Relaxed point defects in SnGeO4 (I41md)

Each is one defect in a periodic cell, named by the atoms that it adds and removes. Nearby atoms may have rearranged, and its site needn't be the most stable one. Unless it was free, the lattice is the bulk crystal's, which may come from another functional.

O in place of one Sn atom (Ge16O65Sn15, charge -2), loosely relaxed in r2SCAN:
96
Lattice="6.5062 -6.5062 6.0736 6.5062 6.5062 6.0736 -6.5062 -6.5062 6.0736" pbc="T T T"
O -0.295 -1.217 1.661
O 1.967 -0.04 2.991
Sn -3.246 -3.259 3.087
Sn 3.26 -3.259 3.074
O 1.234 -3.17 3.128
Sn 3.27 3.266 3.076
O -1.229 -3.274 3.163
O -0.016 -1.225 4.461
Ge 0.008 -3.215 4.563
Sn 3.248 -0.002 4.591
O -3.25 -4.482 4.7
O 3.273 -4.503 4.702
O 3.251 -2.018 4.692
O 3.226 2.015 4.691
O -1.254 -3.241 5.995
O 1.291 -3.239 5.988
O 5.238 -3.217 6.007
O 5.235 3.181 5.988
Sn 0.014 -6.474 6.107
Ge 3.298 -3.247 6.101
Sn 0.009 0.007 6.13
Sn 6.505 -0.047 6.094
Ge 3.273 3.245 6.103
O -1.988 -6.489 6.19
O 2.079 -6.502 6.222
O 2.03 0 6.221
O 4.493 0.003 6.215
O -4.525 -6.538 6.306
O 4.592 -6.439 6.346
O 5.916 5.804 6.418
O -3.241 -4.489 7.53
O 3.269 -4.521 7.529
O 3.267 -1.983 7.534
O 3.278 1.989 7.531
Ge -3.286 -6.497 7.581
Sn 6.528 -3.299 7.622
Sn 0.019 -3.233 7.618
Ge 3.278 -0.003 7.64
Sn 6.489 3.212 7.589
O 0.022 -7.728 7.72
Ge 3.24 -6.505 7.688
O 0.027 -5.256 7.723
O 6.5 -1.26 7.738
O 0.009 -1.232 7.715
O 6.514 1.21 7.726
O 6.518 -5.222 7.795
O -2.004 -6.49 9.032
O 2.007 0.024 9.022
Ge -0.021 -6.5 9.142
O 1.975 -6.51 9.074
O 4.498 -6.447 9.098
Ge 6.527 -6.359 9.117
O 4.513 0.002 9.099
Ge 6.483 -0.015 9.14
O 8.506 -0.008 9.075
O -1.243 -9.727 9.236
O 1.26 -9.713 9.233
O -1.237 -3.313 9.219
O 1.278 -3.349 9.212
Sn 3.279 -3.251 9.158
Ge 0.025 0.012 9.22
O 5.282 -3.198 9.273
O 7.773 -3.188 9.274
O 0.091 -1.342 10.423
O -0.016 -7.783 10.543
Ge 0.007 -9.916 10.646
O 0.004 -5.24 10.57
O 6.531 -5.181 10.623
Ge 0.024 -3.156 10.614
O 6.547 -1.252 10.586
O 6.565 1.294 10.551
Sn 3.248 -6.498 10.701
Ge 6.525 -3.222 10.665
Sn 3.093 -0.001 10.748
Sn 9.84 -0.004 10.682
O 3.288 -8.509 10.768
O 3.269 -4.488 10.789
O 3.252 -2.021 10.77
O 9.836 -2.005 10.79
O 1.283 -9.699 12.072
O 1.273 -3.259 12.089
O 5.25 -3.23 12.091
O 7.807 -3.209 12.101
Ge 3.233 -9.754 12.171
Ge 3.252 -3.238 12.178
O 2.009 -6.512 12.304
O 4.495 -6.494 12.303
O 3.266 -8.472 13.604
O 3.241 -4.535 13.61
O 3.296 -2.01 13.609
O 9.805 -1.976 13.617
Ge 3.252 -6.508 13.707
Sn 6.511 -3.245 13.71
O 6.514 -5.256 13.804
O 4.527 -6.508 15.118
O 6.512 -5.225 16.598

O in place of one Sn atom (Ge16O65Sn15, charge -4), loosely relaxed in r2SCAN:
96
Lattice="6.5062 -6.5062 6.0736 6.5062 6.5062 6.0736 -6.5062 -6.5062 6.0736" pbc="T T T"
O 0.207 -1.287 1.752
Ge 0.02 -0.003 2.933
O 2.032 0.073 3.011
Sn -3.241 -3.299 3.101
Sn 3.252 -3.23 3.067
O -1.237 -3.27 3.195
O 1.253 -3.331 3.191
O 0.041 -1.286 4.529
Ge 0.023 -3.229 4.582
Sn 3.274 0.017 4.6
O -3.232 -4.498 4.715
O 3.163 -4.445 4.666
O 3.253 -1.992 4.692
O 3.268 2.03 4.713
O 4.933 -5.968 5.665
O -1.257 -3.258 6.019
O 1.293 -3.259 6.034
O 5.249 -3.198 5.977
O 5.238 3.214 6.016
Sn 0.013 -6.503 6.108
Ge 3.297 -3.264 6.083
Sn 0.029 -0.001 6.12
Sn 6.521 0.002 6.116
Ge 3.288 3.264 6.121
O -1.99 -6.516 6.195
O 2.054 -6.479 6.221
O 2.05 -0.008 6.226
O 4.512 -0.013 6.223
O -4.516 -6.47 6.308
O 4.58 -7.054 6.595
O -3.2 -4.479 7.546
O 3.322 -4.546 7.524
O 3.288 -2.009 7.522
O 3.281 1.944 7.544
Ge -3.291 -6.493 7.592
Sn 6.509 -3.331 7.615
Sn 0.009 -3.242 7.638
Ge 3.293 -0.014 7.643
Sn 6.515 3.32 7.626
O 0.017 -7.742 7.726
Ge 3.247 -6.521 7.688
O 0.015 -5.265 7.729
O 6.517 -1.26 7.732
O 0.014 -1.238 7.732
O 6.497 1.25 7.738
O 6.427 -5.247 7.786
O -1.97 -6.509 9.04
O 2.024 -0.058 9.009
O 4.513 -6.556 9.137
Ge -0.016 -6.504 9.149
O 1.979 -6.49 9.083
Sn 3.279 -3.264 9.15
O 4.52 -0.021 9.106
Ge 6.488 -0.006 9.138
O 8.513 0.001 9.064
O -1.239 -9.754 9.241
O 1.269 -9.615 9.231
O -1.237 -3.28 9.245
O 1.278 -3.341 9.223
Sn 9.768 -3.231 9.165
Ge 0.012 -0.006 9.248
O 5.276 -3.181 9.273
O 7.766 -3.23 9.258
O 0.089 -1.316 10.507
Ge 0.041 -9.884 10.639
O -0.001 -7.767 10.568
O -0.009 -5.233 10.569
O 6.516 -5.227 10.594
Ge 0.026 -3.122 10.649
O 6.56 -1.273 10.577
O 6.522 1.272 10.575
Sn 3.27 -6.521 10.703
Ge 6.522 -3.281 10.656
Sn 3.071 -0.011 10.75
Sn 9.839 0.025 10.68
O 3.275 -8.53 10.79
O 3.297 -4.506 10.774
O 3.241 -2.034 10.772
O 9.77 -1.998 10.784
O 1.296 -9.704 12.091
O 1.289 -3.333 12.079
O 7.795 -3.259 12.085
O 5.245 -3.237 12.093
Ge 3.246 -9.761 12.187
Ge 3.244 -3.257 12.172
O 2.026 -6.498 12.304
O 4.509 -6.509 12.305
O 3.267 -8.469 13.613
O 3.27 -4.527 13.603
O 3.28 -2.002 13.601
Ge 3.271 -6.5 13.709
Sn 6.529 -3.261 13.71
O 9.653 -2.065 13.654
O 6.54 -5.267 13.794
O 4.54 -6.498 15.083
O 6.789 -5.159 16.488

O in place of one Sn atom (Ge16O65Sn15, charge -1, atomic moments summing to 0.9 μB), loosely relaxed in r2SCAN:
96
Lattice="6.5062 -6.5062 6.0736 6.5062 6.5062 6.0736 -6.5062 -6.5062 6.0736" pbc="T T T"
O -0.267 -1.178 1.556
O 1.961 -0.056 2.993
Sn -3.246 -3.261 3.086
Sn 3.266 -3.257 3.072
O -1.22 -3.22 3.142
O 1.235 -3.156 3.12
Sn 3.264 3.256 3.074
O -0.014 -1.222 4.467
Ge 0.01 -3.218 4.558
Sn 3.249 -0.008 4.594
O -3.233 -4.484 4.698
O 3.269 -4.51 4.698
O 3.258 -2.025 4.695
O 3.23 2.011 4.694
O -1.25 -3.235 5.992
O 1.29 -3.237 5.99
O 5.239 -3.243 6.011
O 5.228 3.222 5.995
Sn 0.016 -6.47 6.109
Ge 3.293 -3.255 6.101
Sn 6.501 -0.052 6.095
Sn 0.009 0.01 6.144
Ge 3.257 3.247 6.102
O -1.987 -6.489 6.198
O 2.106 -6.503 6.222
O 2.025 -0.01 6.227
O 4.49 0.001 6.219
O -4.529 -6.535 6.296
O 4.611 -6.55 6.301
O -3.244 -4.496 7.529
O 3.286 -4.54 7.533
O 3.266 -1.995 7.534
O 3.271 1.988 7.532
Ge -3.289 -6.504 7.582
Sn 6.525 -3.286 7.623
Sn 0.014 -3.234 7.617
Ge 3.271 -0.008 7.641
Sn 6.502 3.204 7.58
O 0.032 -7.725 7.718
Ge 3.236 -6.514 7.7
O 0.044 -5.255 7.728
O 6.49 -1.258 7.739
O 0.002 -1.227 7.749
O 6.5 1.21 7.724
O 6.532 -5.223 7.822
O -2.005 -6.49 9.032
O 1.992 0.006 9.038
Ge -0.028 -6.506 9.141
O 1.977 -6.505 9.08
O 4.515 -6.472 9.09
O 4.506 0.002 9.097
Ge 6.472 -0.013 9.137
O 8.493 -0.006 9.055
O -1.239 -9.736 9.242
O 1.257 -9.731 9.243
Ge 6.529 -6.373 9.156
O -1.237 -3.307 9.223
O 1.266 -3.298 9.226
Sn 3.279 -3.254 9.16
O 5.283 -3.212 9.271
O 7.767 -3.197 9.27
O -0.019 -7.777 10.543
O 0.039 -1.355 10.465
O 6.561 1.301 10.548
Ge 0.006 -9.922 10.649
O -0.002 -5.235 10.574
O 6.531 -5.186 10.628
Ge 0.009 -3.231 10.629
O 6.549 -1.246 10.585
Sn 9.804 -0.008 10.647
Sn 3.251 -6.505 10.699
Ge 6.523 -3.22 10.664
Sn 3.112 -0.002 10.748
O 3.283 -8.514 10.769
O 3.269 -4.494 10.783
O 3.258 -2.023 10.771
O 9.818 -2.007 10.78
O 1.279 -9.713 12.073
O 1.276 -3.272 12.081
O 5.253 -3.234 12.091
O 7.802 -3.212 12.1
Ge 3.235 -9.758 12.172
Ge 3.263 -3.244 12.176
O 2.006 -6.513 12.298
O 4.498 -6.5 12.301
O 12.543 -0.421 12.507
O 3.265 -8.477 13.604
O 3.243 -4.538 13.608
O 3.294 -2.01 13.605
O 9.786 -1.974 13.622
Ge 3.25 -6.51 13.696
Sn 6.514 -3.238 13.713
O 6.512 -5.25 13.807
O 4.524 -6.508 15.114
Ge 6.522 -6.47 15.286
O 6.501 -5.246 16.619

O in place of one Sn atom (Ge16O65Sn15, charge -3, atomic moments summing to 0.9 μB), loosely relaxed in r2SCAN:
96
Lattice="6.5062 -6.5062 6.0736 6.5062 6.5062 6.0736 -6.5062 -6.5062 6.0736" pbc="T T T"
O 0.046 -1.277 1.729
Ge 0.037 0.009 2.941
O 2.027 0.02 3
Sn -3.23 -3.283 3.1
Sn 3.262 -3.238 3.069
Sn 3.269 3.265 3.086
O -1.229 -3.3 3.199
O 1.26 -3.291 3.185
O 0.032 -1.278 4.521
Ge 0.024 -3.223 4.583
Sn 3.271 0.008 4.601
O -3.246 -4.496 4.713
O 3.199 -4.476 4.676
O 3.259 -2.005 4.695
O 3.26 2.024 4.708
O 4.917 -5.898 5.687
O -1.25 -3.264 6.018
O 1.303 -3.264 6.03
O 5.244 -3.203 5.99
O 5.237 3.219 6.013
Sn 0.033 -6.508 6.113
Ge 3.297 -3.258 6.092
Sn 0.025 -0.003 6.122
Sn 6.513 -0.004 6.114
Ge 3.292 3.255 6.116
O -1.966 -6.511 6.201
O 2.109 -6.5 6.227
O 2.047 -0.008 6.23
O 4.504 -0.009 6.227
O -4.51 -6.498 6.302
O 4.649 -6.965 6.532
O 3.325 -4.557 7.529
O -3.213 -4.488 7.544
O 3.281 -2.007 7.533
O 3.278 1.964 7.543
Ge -3.284 -6.499 7.579
Sn 6.516 -3.328 7.626
Sn 0.015 -3.246 7.639
Ge 3.282 -0.009 7.646
Sn 6.517 3.307 7.626
O 0.038 -7.746 7.73
Ge 3.257 -6.519 7.721
O 0.04 -5.271 7.729
O 6.503 -1.263 7.733
O 0.014 -1.24 7.731
O 6.499 1.249 7.735
O 6.447 -5.243 7.786
O -1.974 -6.508 9.036
O 2.017 -0.028 9.033
O 8.492 -0.005 9.036
O 1.973 -6.502 9.087
O 4.506 -6.531 9.13
O 4.515 -0.012 9.106
Ge 6.47 -0.007 9.135
O -1.237 -9.741 9.239
O 1.274 -9.68 9.233
Ge -0.02 -6.506 9.153
O -1.234 -3.296 9.24
O 1.279 -3.317 9.229
Sn 3.283 -3.27 9.157
Ge 0.022 -0.015 9.234
O 5.28 -3.193 9.277
O 7.774 -3.22 9.263
O 0.034 -1.304 10.507
Ge 0.03 -9.859 10.644
O 0.003 -7.784 10.568
O -0.004 -5.242 10.57
O 6.533 -5.229 10.596
Ge 0.021 -3.108 10.644
O 6.567 -1.273 10.577
Sn 9.784 0.008 10.622
O 6.556 1.268 10.574
Sn 3.262 -6.519 10.705
Ge 6.529 -3.285 10.658
O 3.279 -8.528 10.787
O 3.285 -4.505 10.78
O 3.252 -2.033 10.771
O 9.797 -1.995 10.781
Sn 3.107 -0.011 10.763
O 1.291 -9.708 12.089
O 1.284 -3.307 12.079
O 5.255 -3.246 12.092
O 7.808 -3.243 12.094
Ge 3.243 -9.767 12.185
Ge 3.242 -3.254 12.174
O 2.018 -6.509 12.301
O 4.508 -6.507 12.299
O 3.269 -8.473 13.61
O 3.26 -4.535 13.604
O 3.286 -2.011 13.602
O 9.724 -2.019 13.645
Ge 3.269 -6.504 13.692
Sn 6.526 -3.268 13.712
O 6.533 -5.276 13.805
O 4.526 -6.5 15.089
O 6.669 -5.174 16.539

O in place of one Sn atom (Ge16O65Sn15, charge +1, atomic moments summing to 2.6 μB), loosely relaxed in r2SCAN:
96
Lattice="6.5062 -6.5062 6.0736 6.5062 6.5062 6.0736 -6.5062 -6.5062 6.0736" pbc="T T T"
O -0.27 -1.171 1.607
O 1.982 -0.052 2.994
Sn -3.26 -3.26 3.081
O 1.223 -3.157 3.129
Sn 3.249 -3.242 3.073
Sn 3.253 3.246 3.078
O -1.234 -3.238 3.154
O -0.018 -1.238 4.473
Ge -0.001 -3.233 4.567
Sn 3.256 -0.006 4.611
O -3.277 -4.495 4.711
O 3.262 -4.509 4.699
O 3.255 -2.022 4.696
O 3.242 2.014 4.698
O 5.228 -3.272 6.008
O -1.269 -3.248 6
O 1.273 -3.238 6
O 5.227 3.269 5.993
Sn 0.03 -6.465 6.108
Ge 3.268 -3.253 6.1
Sn 6.516 -0.066 6.106
Sn 0.014 0.001 6.136
O -2.004 -6.481 6.207
O 2.112 -6.499 6.218
O 2.024 -0.004 6.223
O 4.503 -0.002 6.219
O -4.55 -6.625 6.304
O 4.612 -6.617 6.335
O 5.982 -6.845 6.536
O -3.286 -4.537 7.52
O 3.269 -4.54 7.537
O 3.263 -1.99 7.533
O 3.273 1.995 7.525
Ge -3.214 -6.483 7.642
Sn 6.503 -3.262 7.604
Sn -0.006 -3.216 7.625
Ge 3.273 0.003 7.62
Sn 6.49 3.196 7.594
O 0.021 -7.718 7.709
Ge 3.206 -6.509 7.714
O 0.043 -5.248 7.739
O 6.504 -1.258 7.747
O 6.511 1.209 7.717
O 6.674 -5.261 7.782
O 0.009 -1.207 7.756
O 2.011 0.024 9.032
O 8.501 -0.002 9.043
O -1.977 -6.491 9.057
Ge -0.008 -6.52 9.14
O 1.97 -6.503 9.097
O 4.523 -6.436 9.078
O 4.532 0.005 9.071
Ge 6.496 -0.006 9.132
O -1.25 -9.744 9.228
O 1.243 -9.729 9.232
Ge 6.53 -6.423 9.184
O -1.246 -3.3 9.242
O 5.276 -3.253 9.248
O 7.747 -3.253 9.243
Sn 3.267 -3.242 9.156
O 1.239 -3.228 9.258
O 0.204 -1.372 10.414
O -0.016 -7.794 10.548
Ge 0.001 -9.893 10.639
O 0.004 -5.256 10.578
O 6.525 -5.202 10.607
O 6.536 -1.249 10.577
Sn 9.786 0.001 10.632
O 6.55 1.291 10.551
Sn 3.267 -6.5 10.703
Ge -0.012 -3.34 10.653
Ge 6.511 -3.227 10.653
Sn 3.216 0.007 10.681
O 3.278 -8.514 10.763
O 3.247 -4.483 10.772
O 3.236 -1.999 10.781
O 9.796 -1.998 10.772
O 1.275 -9.724 12.076
O 1.261 -3.276 12.089
O 5.235 -3.225 12.078
O 7.788 -3.213 12.081
Ge 3.233 -9.744 12.169
Ge 3.258 -3.252 12.17
Ge 9.739 -3.248 12.175
O 2.02 -6.514 12.301
O 4.505 -6.495 12.306
O 3.269 -8.495 13.61
O 3.25 -4.512 13.607
O 3.238 -1.96 13.583
O 9.762 -1.966 13.625
Ge 3.263 -6.508 13.695
Sn 6.506 -3.224 13.696
O 6.52 -5.229 13.78
O 4.546 -6.505 15.126
Ge 6.539 -6.403 15.234
O 6.531 -5.25 16.623

Ge in place of one O atom (Ge17O63Sn16, charge +2), loosely relaxed in r2SCAN:
96
Lattice="6.5062 -6.5062 6.0736 6.5062 6.5062 6.0736 -6.5062 -6.5062 6.0736" pbc="T T T"
O 0.009 -1.418 1.406
O 2.119 0.167 2.941
Sn 3.253 -3.219 3.07
O -1.194 -2.888 3.128
Ge -0.608 -0.976 3.067
O 1.212 -3.263 3.164
O -3.179 -4.463 4.645
Sn 3.309 0.023 4.621
O 3.265 -4.474 4.678
Ge 0.061 -3.365 4.653
O 3.195 -1.99 4.692
O 0.031 -1.443 4.72
O 3.247 2.037 4.688
O 1.31 -3.375 6.049
O -1.261 -3.331 6.022
O 5.223 -3.243 5.99
O 5.248 3.19 5.979
Sn -0.013 -6.469 6.121
Ge 3.251 -3.255 6.098
Ge -3.222 -3.241 6.085
Sn 6.482 -0.054 6.104
Ge 3.266 3.267 6.091
O -2.015 -6.498 6.174
O 1.996 -6.465 6.163
O -4.512 -6.399 6.238
O 2.016 0.042 6.208
O 4.496 -0.018 6.237
O 4.513 -6.431 6.264
O -3.231 -4.489 7.521
O 3.238 -1.983 7.518
O 3.308 2.004 7.544
Sn 6.582 3.097 7.535
Ge -3.17 -6.471 7.592
Ge 3.133 -6.478 7.591
O 3.282 -4.527 7.552
Sn 6.503 -3.273 7.584
Sn 0.014 -3.237 7.636
Ge 3.243 0.002 7.62
O -0.007 -7.724 7.714
O -0.035 -5.248 7.727
O 6.536 -1.281 7.734
O 0.004 -1.226 7.714
O 6.43 1.169 7.748
Ge 6.989 -5.483 8.942
O 4.302 -6.606 9.046
O 1.888 -6.479 9.041
O 4.516 -0.05 9.049
O 1.971 0.024 9.036
Sn 3.225 -9.719 9.13
O -1.946 -6.522 9.054
Ge -0.026 -6.496 9.126
Ge 6.507 -0.05 9.128
O 8.492 0.015 9.052
O -1.246 -9.73 9.247
O 1.234 -9.749 9.245
O 1.254 -3.269 9.244
O -1.22 -3.25 9.244
Sn 3.268 -3.222 9.153
O 7.775 -3.319 9.284
O 5.295 -3.235 9.269
O 0.012 -1.275 10.533
O 6.441 1.272 10.526
Ge -0.003 -9.747 10.635
O 0.007 -7.792 10.562
O -0.009 -5.258 10.578
Ge 0.011 -3.284 10.631
O 6.537 -1.238 10.575
Sn 3.099 -6.468 10.705
O 6.598 -5.037 10.709
Ge 6.511 -3.127 10.721
Sn 3.228 0.028 10.652
Sn 9.796 0.027 10.658
O 3.268 -8.489 10.768
O 3.316 -4.477 10.756
O 3.227 -1.983 10.774
O 9.799 -1.98 10.771
O 1.288 -9.758 12.048
O 1.315 -3.331 12.025
O 5.224 -3.16 12.111
O 7.802 -3.148 12.124
Sn 0.002 -0.017 12.115
O 4.474 -6.475 12.248
Sn 6.501 -6.455 12.201
Ge 3.274 -3.23 12.165
O 1.971 -6.466 12.344
O 3.265 -8.462 13.589
O 3.252 -4.493 13.603
O 9.757 -1.951 13.578
O 3.209 -1.935 13.602
Ge 3.271 -6.487 13.694
Sn 6.503 -3.223 13.712
O 6.494 -5.235 13.811
O 4.539 -6.497 15.11
Sn 3.295 -9.711 15.218
Ge 6.509 -6.502 15.186
O 6.497 -5.221 16.623

Ge in place of one O atom (Ge17O63Sn16, charge +4), loosely relaxed in r2SCAN:
96
Lattice="6.5062 -6.5062 6.0736 6.5062 6.5062 6.0736 -6.5062 -6.5062 6.0736" pbc="T T T"
O -0.032 -1.312 1.567
Ge 0.129 -0.218 2.95
O 1.976 -0.012 2.989
Sn -3.241 -3.292 3.083
Sn 3.266 -3.241 3.091
Sn 3.29 3.271 3.083
O -1.23 -3.231 3.197
O 1.245 -3.237 3.156
O 0.042 -1.249 4.474
Ge 0.016 -3.308 4.581
Sn 3.259 0.016 4.613
O -3.245 -4.513 4.71
O 3.245 -4.479 4.698
O 3.255 -1.996 4.7
O 3.251 2.032 4.701
O 5.24 -3.266 6.033
O -1.26 -3.245 6.017
O 1.27 -3.236 6.023
O 5.245 3.249 6.004
Sn 6.49 -6.496 6.08
Ge -3.247 -3.299 6.116
Ge 3.262 -3.244 6.085
Sn 6.443 -0.07 6.129
Ge 3.338 3.283 6.111
O -4.507 -6.525 6.228
O -2.014 -6.504 6.203
O 1.998 -6.488 6.216
O 4.486 -6.469 6.233
Sn -0.008 -6.394 6.167
Sn 0.005 -0.157 6.186
O 4.463 0.003 6.229
O 1.982 0.052 6.198
O 3.255 -1.937 7.504
O 3.279 1.992 7.527
Ge -3.239 -6.488 7.599
Ge 3.233 -6.481 7.604
O -3.264 -4.532 7.559
O 3.262 -4.493 7.557
Sn -0.005 -3.278 7.642
Sn 6.513 -3.3 7.636
Ge 3.241 0.046 7.627
Sn 6.474 3.197 7.643
O -0.052 -7.767 7.696
O 6.471 1.221 7.699
O -0.039 -5.262 7.793
O 6.499 -5.325 7.799
O -0.022 -1.286 7.795
O 6.469 -1.287 7.797
O 1.928 -6.519 8.997
O 1.974 -0.015 9.049
O 8.474 0.03 9.045
O -2.01 -6.529 9.053
Ge -0.076 -6.546 9.14
Sn 3.183 -3.141 9.096
O 4.519 -0.003 9.066
Ge 6.499 0.073 9.106
O 4.513 -6.372 9.193
O -1.232 -9.764 9.255
O 1.257 -9.78 9.263
O -1.236 -3.268 9.253
O 1.229 -3.3 9.28
O 7.743 -3.314 9.303
O 5.277 -3.401 9.371
O 0.045 -7.809 10.572
O -0.007 -5.283 10.585
Ge 5.204 -4.899 10.565
Ge -0.036 -3.282 10.642
O -0.005 -1.279 10.567
O 6.509 -1.116 10.582
O 6.512 1.301 10.564
Ge 0.008 -9.784 10.662
Sn 2.975 -6.672 10.672
Ge 6.813 -2.82 10.75
Sn 3.234 0.002 10.676
Sn 9.757 0.027 10.671
O 3.254 -8.588 10.785
O 3.38 -4.548 10.751
O 3.277 -2.049 10.797
O 9.73 -1.989 10.767
O 5.412 -3.377 11.92
O 1.273 -9.795 12.111
O 1.239 -3.312 12.072
O 4.464 -6.456 12.183
Ge 3.064 -3.198 12.224
O 7.884 -3.18 12.161
O 1.956 -6.485 12.351
O 3.26 -8.482 13.598
O 3.292 -4.493 13.563
O 3.257 -1.969 13.602
O 9.835 -1.951 13.645
Ge 3.249 -6.5 13.704
Sn 6.533 -3.283 13.743
O 6.482 -5.298 13.778
O 4.515 -6.489 15.11
Ge 6.495 -6.504 15.227
O 6.502 -5.231 16.634

Ge in place of one O atom (Ge17O63Sn16, charge +6), loosely relaxed in r2SCAN:
96
Lattice="6.5062 -6.5062 6.0736 6.5062 6.5062 6.0736 -6.5062 -6.5062 6.0736" pbc="T T T"
O -0.034 -1.056 1.732
O 2.064 0.038 3.001
Sn -3.222 -3.312 3.103
O -1.22 -3.233 3.15
Sn 3.292 -3.242 3.099
Sn 3.316 3.291 3.107
O 1.255 -3.164 3.216
Ge 0.33 -0.256 3.294
Ge -0.058 -3.34 4.573
O -0.041 -1.378 4.606
Sn 3.337 0.042 4.649
O -3.189 -4.477 4.715
O 3.322 -1.974 4.715
O 3.281 2.03 4.684
O 3.261 -4.421 4.797
O -1.283 -3.275 6.039
O 1.142 -3.248 6.022
O 5.26 3.29 6.047
Ge -3.145 -3.227 6.083
Ge 2.915 -3.085 6.075
Sn 6.488 0.084 6.111
Ge 3.267 3.203 6.079
O -2.013 -6.482 6.204
O 2.02 -6.539 6.213
O 1.992 0.001 6.187
O -4.5 -6.419 6.272
O 4.499 0.062 6.262
O 4.612 -6.256 6.358
O 5.547 -3.715 6.394
O 3.045 -4.373 7.507
O 3.233 -1.917 7.505
O 3.233 1.986 7.528
Ge -3.172 -6.484 7.612
Ge 4.759 -4.84 7.609
O -3.254 -4.508 7.557
Sn 7.006 -2.903 7.584
Ge 3.227 0.069 7.622
Sn 6.554 3.266 7.647
O 0.004 -7.805 7.731
Ge 2.933 -6.858 7.708
O 0.033 -5.339 7.733
Sn -0.06 -3.325 7.677
O -0.034 -1.295 7.747
O 6.384 -1.133 7.748
O 6.533 1.287 7.753
O 4.36 -6.237 8.815
O 5.264 -3.581 8.929
O 1.884 -6.631 9.149
O -1.972 -6.525 9.066
Ge 0 -0.031 9.101
O 1.977 -0.041 9.063
O 4.51 0.047 9.06
O 8.46 0.02 9.083
O 1.288 -9.771 9.199
Ge -0.075 -6.575 9.154
Sn 3.162 -3.041 9.204
Ge 6.464 0.075 9.151
O -1.205 -9.833 9.299
O 7.768 -3.42 9.293
O -1.24 -3.311 9.284
O 1.211 -3.273 9.263
O 6.462 -5.352 10.5
O -0.05 -1.346 10.496
O 6.451 -1.348 10.511
Ge 0.119 -9.842 10.587
O -0.005 -5.254 10.553
O 6.516 1.248 10.609
O 3.356 -8.465 10.72
O -0.071 -7.852 10.655
Sn 3.215 -6.445 10.722
O 3.239 -4.43 10.731
Ge -0.006 -3.317 10.669
Ge 6.535 -3.307 10.678
Sn 3.254 0.056 10.673
Sn 9.762 0.064 10.667
O 9.801 -1.963 10.819
O 3.328 -1.949 10.832
O 1.41 -9.774 11.964
O 5.251 -3.337 12.037
Sn 0.09 -0.196 12.05
O 7.791 -3.286 12.068
O 1.28 -3.156 12.094
Ge 3.263 -3.246 12.194
Sn 6.473 -0.083 12.183
O 1.982 -6.487 12.317
O 4.463 -6.498 12.317
Sn 6.473 -6.537 12.25
O 3.055 -8.498 13.622
O 3.243 -4.497 13.622
O 9.811 -2.068 13.608
O 3.288 -1.963 13.621
Ge 3.217 -6.439 13.717
Sn 6.505 -3.3 13.692
O 6.512 -5.287 13.816
O 4.506 -6.486 15.137
O 6.567 -5.298 16.637

Ge in place of one O atom (Ge17O63Sn16, charge +3, atomic moments summing to 0.8 μB), loosely relaxed in r2SCAN:
96
Lattice="6.5062 -6.5062 6.0736 6.5062 6.5062 6.0736 -6.5062 -6.5062 6.0736" pbc="T T T"
O 0.051 -1.365 1.477
O 2.1 0.125 2.957
Sn 3.252 -3.225 3.073
O -1.208 -2.897 3.128
Ge -0.69 -1.046 3.077
O 1.208 -3.265 3.169
Sn 3.313 0.014 4.628
O -3.181 -4.464 4.655
O 3.254 -4.479 4.681
Ge 0.072 -3.374 4.657
O 3.202 -1.996 4.694
O 0.054 -1.4 4.672
O 3.247 2.032 4.685
O -1.252 -3.299 6.012
O 1.306 -3.346 6.046
O 5.212 -3.262 5.98
O 5.255 3.227 5.986
Sn -0.01 -6.495 6.12
Ge 3.24 -3.257 6.095
Ge -3.22 -3.242 6.085
Sn 6.483 -0.013 6.096
O -2.011 -6.508 6.173
O 1.996 -6.476 6.158
O -4.51 -6.404 6.244
O 2.018 0.032 6.212
O 4.499 -0.014 6.243
O 4.517 -6.443 6.267
O -3.223 -4.503 7.522
O 3.269 -4.528 7.547
O 3.26 -1.987 7.519
O 3.3 2.008 7.535
Sn 6.599 3.12 7.531
Ge -3.165 -6.49 7.594
Ge 3.132 -6.471 7.583
Sn 0.016 -3.243 7.639
Sn 6.464 -3.189 7.556
Ge 3.243 0 7.625
O 0.001 -7.732 7.721
O -0.025 -5.256 7.721
O 0.007 -1.232 7.72
O 6.544 -1.237 7.735
O 6.427 1.195 7.75
Ge 7.071 -5.393 8.944
O 1.914 -6.484 9.041
O 1.972 0.026 9.04
Sn 3.204 -9.739 9.129
O -1.949 -6.52 9.054
Ge -0.021 -6.497 9.125
O 4.352 -6.541 9.052
Sn -3.196 -3.218 9.138
Ge 0.003 0.003 9.117
O 4.52 -0.036 9.051
Ge 6.508 -0.021 9.135
O 8.488 0.023 9.054
O 1.226 -9.752 9.246
O -1.251 -9.729 9.247
O 7.754 -3.457 9.232
O 1.254 -3.261 9.244
O 5.302 -3.271 9.247
O -1.214 -3.242 9.245
Sn 3.261 -3.226 9.152
O 0.013 -1.268 10.548
O 6.442 1.268 10.539
Ge -0.009 -9.75 10.628
O 0.01 -7.784 10.57
O -0.002 -5.241 10.567
Ge 0.015 -3.263 10.63
O 6.548 -1.262 10.555
Sn 3.101 -6.466 10.715
O 6.571 -5.079 10.699
Ge 6.485 -3.144 10.728
Sn 3.227 0.024 10.654
Sn 9.795 0.023 10.655
O 3.27 -8.488 10.757
O 3.314 -4.477 10.757
O 3.248 -1.987 10.768
O 9.761 -1.991 10.757
O 1.317 -3.302 12.024
O 1.272 -9.777 12.059
O 5.22 -3.172 12.112
O 7.79 -3.166 12.111
Sn 0.005 0 12.124
Sn 6.502 -6.462 12.217
Ge 3.274 -3.23 12.164
Ge 9.77 -3.238 12.163
O 1.969 -6.463 12.348
O 4.475 -6.489 12.253
O 3.242 -8.473 13.591
O 3.248 -4.493 13.601
O 3.211 -1.941 13.604
O 9.77 -1.943 13.59
Ge 3.269 -6.483 13.698
Sn 6.498 -3.231 13.715
O 6.49 -5.238 13.816
O 4.536 -6.507 15.111
O 6.493 -5.221 16.624
